Relaxed crystal structures

SnTcO4 (I41md), relaxed in r2SCAN:
{"group": "I4_1md", "cell": {"a": 6.628, "c": 6.342}, "sites": [["Sn", "4a", 0, 0, 0], ["Tc", "4a", 0, 0, 0.5001], ["O", "8b", 0, 0.1925, 0.254], ["O", "8b", 0, 0.1949, 0.7433]]}
